Relaxed structures: P31c Si3N4(10-10) on F-43m ZnSe(110)

1 cell of Si3N4(10-10) on 2 of ZnSe(110), with [0001] along [001]; the film is strained by +3.1% and +0.5% in the plane and −1.1% along its normal. The learned potential PET-MAD placed the film on the substrate, for up to three pairs of terminations. DFT then relaxed up to 6 Å on each side of the interface, with the rest of the substrate held and the rest of the film rigid, and the same atoms of each slab alone.

The interface (48 N, 20 Se, 36 Si and 20 Zn atoms), relaxed in r2SCAN+rVV10:
124
Lattice="0 5.6447 0 -7.9828 0 0 0 0 51.84" pbc="T T F"
Se -3.995 4.357 6.637
Se -0.003 4.357 6.637
Zn -5.992 3.236 7.27
Zn -2 3.236 7.27
Zn -3.991 5.633 8.706
Zn 0.001 5.633 8.706
Se -5.988 1.408 8.807
Se -1.996 1.408 8.807
Zn -5.986 2.833 10.806
Zn -1.994 2.833 10.806
Se -3.991 4.252 10.762
Se 0 4.252 10.762
Zn -3.991 0 12.776
Zn 0 0 12.776
Se -5.987 1.411 12.776
Se -1.996 1.411 12.776
Zn -5.987 2.822 14.771
Zn -1.996 2.822 14.771
Se -3.991 4.234 14.771
Se 0 4.234 14.771
Zn -3.991 0 16.767
Zn 0 0 16.767
Se -5.987 1.411 16.767
Se -1.996 1.411 16.767
Zn -5.987 2.822 18.763
Zn -1.996 2.822 18.763
Se -3.991 4.234 18.763
Se 0 4.234 18.763
Zn -0.01 0.013 20.721
Se -5.963 1.373 20.719
Se -2.019 1.423 20.746
Zn -3.991 5.59 20.842
Se -7.863 4.117 22.63
Zn -5.776 2.687 22.739
Zn -2.05 3.002 22.673
Se -4.037 4.33 23.006
Zn -7.73 0.414 23.971
Se -1.99 1.177 24.275
Se -5.937 1.58 24.877
Zn -4.975 5.079 25.473
Si -1.522 1.954 26.308
N -1.135 3.622 26.724
N -6.29 4.475 26.861
N -0.631 0.726 27.095
N -3.103 2.153 27.093
Si -7.904 4.755 27.192
N -3.742 4.993 27.383
Si -2.627 3.712 27.654
Si -3.54 0.911 28.172
Si -5.373 4.786 28.263
Si -0.618 0.863 28.826
N -5.139 0.807 28.871
N -7.832 4.962 29.006
N -7.698 2.22 29.346
N -2.237 3.665 29.343
N -2.256 0.873 29.36
N -5.075 3.537 29.473
Si -5.995 2.041 29.76
Si -0.576 3.656 29.851
Si -3.582 3.657 30.412
Si -2.579 0.857 31.031
N -3.536 2.241 31.419
N -3.484 5.065 31.413
N -6.228 1.756 31.474
N -0.483 3.583 31.582
N -1.048 0.757 31.898
Si -7.842 2.03 32.138
Si -4.854 2.027 32.516
Si -0.86 4.85 32.71
Si -3.852 4.852 33.09
N -5.042 3.581 33.33
N -4.498 0.743 33.636
N -2.246 4.548 33.724
N -7.453 2.254 33.823
N -7.534 5.062 33.85
Si -6.546 3.688 34.228
Si -7.582 0.86 34.83
Si -4.564 0.869 35.369
Si -2.022 4.882 35.41
N -1.176 0.771 35.62
N -6.22 0.868 35.929
N -3.703 2.259 35.948
N -6.221 3.687 35.931
N -3.704 5.082 35.908
N -1.173 3.594 36.235
Si -2.021 2.062 36.446
Si -4.564 3.692 36.487
Si -7.583 3.683 37.03
Si -6.545 0.866 37.632
N -7.533 2.24 38.01
N -7.455 5.078 38.036
N -2.248 1.726 38.131
N -4.501 3.563 38.22
N -5.039 0.757 38.528
Si -3.85 2.03 38.769
Si -0.862 2.027 39.147
Si -4.851 4.85 39.34
Si -7.843 4.852 39.72
N -1.05 3.581 39.96
N -0.507 0.743 40.267
N -3.485 2.244 40.446
N -6.238 4.548 40.354
N -3.538 5.065 40.425
Si -2.585 3.684 40.814
Si -3.601 0.83 41.437
Si -0.6 0.816 41.977
Si -5.989 4.85 42.089
N -5.072 0.704 42.379
N -2.247 0.808 42.495
N -2.266 3.709 42.49
N -7.714 5.03 42.495
N -7.889 2.134 42.798
Si -0.622 3.651 42.95
N -5.166 3.62 43.005
Si -5.312 1.916 43.692
Si -3.569 3.709 43.656
Si -2.657 0.926 44.163
N -3.698 2.181 44.406
Si -7.808 1.892 44.597
N -0.561 3.525 44.774
N -3.06 4.951 44.77
N -6.295 1.497 44.949
N -1.128 0.84 45.084
Si -1.429 4.838 45.216

The strained slab of P31c Si3N4(10-10) alone (48 N and 36 Si atoms), relaxed in r2SCAN+rVV10:
84
Lattice="0 5.6447 0 -7.9828 0 0 0 0 32" pbc="T T F"
Si -1.41 2.024 6.679
N -1.104 3.665 6.839
N -6.281 4.337 6.959
N -0.548 0.715 7.139
N -3.04 2.14 7.146
Si -7.798 4.735 7.322
N -3.68 5.012 7.511
Si -2.634 3.753 7.752
Si -5.297 4.752 8.218
Si -3.551 0.899 8.255
N -5.154 0.809 8.901
Si -0.618 0.852 8.958
N -7.885 4.973 9.117
N -2.26 0.896 9.437
N -7.704 2.225 9.419
N -2.235 3.635 9.428
N -5.051 3.533 9.519
Si -5.98 2.046 9.808
Si -0.587 3.649 9.946
Si -3.593 3.655 10.482
Si -2.583 0.861 11.112
N -6.226 1.765 11.534
N -3.532 2.244 11.501
N -3.481 5.065 11.484
N -0.486 3.577 11.666
N -1.046 0.755 11.97
Si -7.84 2.028 12.211
Si -4.852 2.025 12.589
Si -0.859 4.847 12.782
Si -3.85 4.849 13.162
N -5.04 3.578 13.402
N -4.497 0.74 13.709
N -2.245 4.545 13.796
N -7.452 2.252 13.895
N -7.533 5.059 13.923
Si -6.544 3.685 14.3
Si -7.58 0.858 14.903
Si -4.563 0.866 15.441
Si -2.021 4.879 15.482
N -1.174 0.769 15.692
N -6.218 0.865 16.001
N -3.701 2.256 16.02
N -6.219 3.684 16.004
N -3.702 5.079 15.981
N -1.172 3.591 16.307
Si -2.019 2.059 16.518
Si -4.563 3.689 16.559
Si -7.581 3.68 17.102
Si -6.543 0.863 17.704
N -7.532 2.238 18.083
N -7.453 5.076 18.108
N -2.246 1.723 18.203
N -4.5 3.56 18.292
N -5.037 0.755 18.6
Si -3.849 2.028 18.841
Si -0.861 2.025 19.219
Si -4.85 4.847 19.413
Si -7.842 4.849 19.792
N -1.049 3.578 20.033
N -0.505 0.74 20.339
N -6.236 4.545 20.426
N -3.484 2.241 20.518
N -3.537 5.062 20.498
Si -2.583 3.682 20.887
Si -3.599 0.827 21.51
Si -0.599 0.813 22.05
Si -5.988 4.848 22.162
N -5.07 0.701 22.451
N -2.245 0.805 22.568
N -2.264 3.706 22.563
N -7.712 5.028 22.567
N -7.888 2.131 22.87
Si -0.62 3.648 23.022
N -5.164 3.617 23.078
Si -3.567 3.706 23.728
Si -5.31 1.913 23.764
Si -2.656 0.923 24.236
N -3.696 2.179 24.478
Si -7.806 1.889 24.669
N -0.56 3.522 24.846
N -3.059 4.948 24.843
N -6.293 1.494 25.022
N -1.126 0.837 25.156
Si -1.428 4.836 25.289

The interface (48 N, 20 Se, 36 Si and 20 Zn atoms), relaxed in r2SCAN+rVV10:
124
Lattice="0 5.6447 0 -7.9828 0 0 0 0 53.76" pbc="T T F"
Se -3.995 4.357 7.269
Se -0.003 4.357 7.269
Zn -5.992 3.236 7.902
Zn -2 3.236 7.902
Zn -3.991 5.633 9.338
Zn 0.001 5.633 9.338
Se -5.988 1.408 9.44
Se -1.996 1.408 9.44
Zn -5.986 2.833 11.438
Zn -1.994 2.833 11.438
Se -3.991 4.252 11.394
Se 0 4.252 11.394
Zn -3.991 0 13.408
Zn 0 0 13.408
Se -5.987 1.411 13.408
Se -1.996 1.411 13.408
Zn -5.987 2.822 15.403
Zn -1.996 2.822 15.403
Se -3.991 4.234 15.403
Se 0 4.234 15.403
Zn -3.991 0 17.399
Zn 0 0 17.399
Se -5.987 1.411 17.399
Se -1.996 1.411 17.399
Zn -5.987 2.822 19.395
Zn -1.996 2.822 19.395
Se -3.991 4.234 19.395
Se 0 4.234 19.395
Zn -7.823 0.115 21.284
Zn -4.149 0.128 21.259
Se -1.992 1.357 21.366
Se -5.987 1.602 21.514
Zn -1.981 2.965 23.162
Se -4.103 4.215 23.233
Se -7.895 4.26 23.299
Zn -6.004 3.413 24.645
Zn -3.579 5.612 25.05
Se -1.874 1.611 25.248
Zn -0.195 5.543 25.289
Se -5.968 1.193 25.775
N -3.146 4.157 26.397
N -5.883 4.077 26.596
N -0.538 4.207 26.688
Si -1.844 3.253 26.939
Si -4.455 4.208 27.308
Si -7.189 4.158 27.644
Si -6.252 1.38 28.165
N -1.996 2.501 28.554
N -7.102 5.594 28.637
N -7.195 2.735 28.658
N -4.691 1.263 29.031
N -4.301 4.061 28.971
Si -3.539 2.554 29.371
Si -0.604 2.595 29.675
Si -4.604 5.415 29.979
Si -7.582 5.43 30.295
N -0.767 4.14 30.537
N -0.31 1.302 30.834
N -3.121 2.757 31.034
N -5.992 5.168 30.967
N -3.281 5.597 31.095
Si -2.262 4.232 31.446
Si -3.311 1.398 32.071
Si -0.301 1.433 32.594
Si -5.742 5.446 32.634
N -4.895 1.335 32.844
N -7.424 0.001 33.133
N -1.956 1.431 33.154
N -7.423 2.822 33.172
N -1.958 4.251 33.156
N -4.893 4.157 33.46
Si -5.741 2.625 33.671
Si -0.301 4.255 33.712
Si -3.32 4.247 34.255
Si -2.282 1.43 34.856
N -3.27 2.804 35.235
N -3.192 5.642 35.261
N -5.968 2.289 35.356
N -0.238 4.127 35.444
N -0.776 1.321 35.752
Si -7.57 2.594 35.993
Si -4.582 2.591 36.371
Si -0.589 5.413 36.565
Si -3.58 5.416 36.944
N -4.77 4.144 37.185
N -4.227 1.307 37.491
N -1.975 5.112 37.578
N -7.182 2.818 37.678
N -7.263 5.626 37.705
Si -6.274 4.251 38.082
Si -7.31 1.424 38.685
Si -4.293 1.433 39.224
Si -1.75 5.446 39.265
N -0.904 1.335 39.474
N -3.432 0.001 39.763
N -5.948 1.431 39.784
N -3.431 2.822 39.803
N -5.949 4.251 39.786
N -0.902 4.157 40.09
Si -1.749 2.625 40.301
Si -4.293 4.255 40.342
Si -7.311 4.247 40.885
Si -6.272 1.422 41.474
N -7.265 2.791 41.854
N -7.161 5.624 41.897
N -1.989 2.309 41.989
N -4.241 4.147 42.084
N -4.773 1.321 42.361
Si -3.614 2.588 42.606
Si -0.575 2.54 42.988
Si -4.573 5.453 43.231
Si -7.514 5.42 43.584
N -0.725 4.123 43.82
N -0.207 1.29 44.096
N -3.159 0.068 44.26
N -3.234 2.875 44.268
Si -2.327 4.285 44.301
N -5.939 5.178 44.269
Si -3.253 1.531 45.461
Si -5.912 0.356 45.825
Si -0.501 1.204 45.844
N -4.723 1.365 46.172
N -1.905 1.749 46.387
N -7.388 0.223 46.525

The strained slab of P31c Si3N4(10-10) alone (48 N and 36 Si atoms), relaxed in r2SCAN+rVV10:
84
Lattice="0 5.6447 0 -7.9828 0 0 0 0 33.6" pbc="T T F"
N -3.38 3.05 6.73
N -5.896 4.556 6.885
N -0.72 4.168 7.093
Si -1.915 3.175 7.446
Si -4.492 4.001 7.413
Si -7.241 4.335 7.817
Si -6.304 1.445 8.939
N -7.218 0.04 8.999
N -1.94 2.34 8.99
N -7.145 2.87 9.001
N -4.197 4.081 9.167
N -4.702 1.272 9.439
Si -3.513 2.569 9.68
Si -0.571 2.605 10.028
Si -4.566 5.338 10.272
Si -7.595 5.395 10.659
N -0.772 4.123 10.901
N -0.247 1.308 11.187
N -5.973 5.117 11.282
N -3.158 2.77 11.373
N -3.272 5.584 11.417
Si -2.274 4.216 11.788
Si -3.31 1.391 12.389
Si -0.294 1.419 12.925
Si -5.735 5.432 12.966
N -4.888 1.321 13.175
N -1.949 1.418 13.485
N -7.416 2.809 13.503
N -1.95 4.237 13.487
N -7.417 5.632 13.464
N -4.886 4.144 13.79
Si -5.734 2.611 14.002
Si -0.294 4.242 14.043
Si -3.313 4.233 14.586
Si -2.275 1.416 15.187
N -3.263 2.791 15.566
N -3.184 5.628 15.592
N -5.96 2.276 15.687
N -0.231 4.113 15.775
N -0.769 1.308 16.083
Si -7.563 2.58 16.324
Si -4.575 2.577 16.702
Si -0.581 5.4 16.896
Si -3.573 5.402 17.276
N -4.763 4.131 17.516
N -4.22 1.293 17.822
N -1.968 5.098 17.909
N -7.175 2.804 18.009
N -7.256 5.612 18.036
Si -6.267 4.238 18.413
Si -7.303 1.41 19.016
Si -4.286 1.419 19.555
Si -1.743 5.432 19.596
N -0.897 1.321 19.805
N -5.941 1.418 20.115
N -3.424 2.809 20.133
N -5.942 4.237 20.117
N -3.425 5.632 20.094
N -0.894 4.144 20.421
Si -1.742 2.611 20.632
Si -4.286 4.242 20.673
Si -7.304 4.233 21.216
Si -6.265 1.409 21.805
N -7.258 2.778 22.185
N -7.154 5.61 22.228
N -1.982 2.296 22.32
N -4.234 4.134 22.415
N -4.766 1.308 22.692
Si -3.606 2.574 22.938
Si -0.568 2.526 23.319
Si -4.566 5.439 23.562
Si -7.507 5.407 23.916
N -0.718 4.109 24.151
N -0.2 1.276 24.427
N -3.152 0.054 24.591
N -3.227 2.861 24.599
Si -2.32 4.271 24.632
N -5.932 5.165 24.599
Si -3.246 1.517 25.792
Si -5.905 0.342 26.156
Si -0.494 1.19 26.175
N -4.716 1.351 26.503
N -1.897 1.735 26.718
N -7.381 0.209 26.856
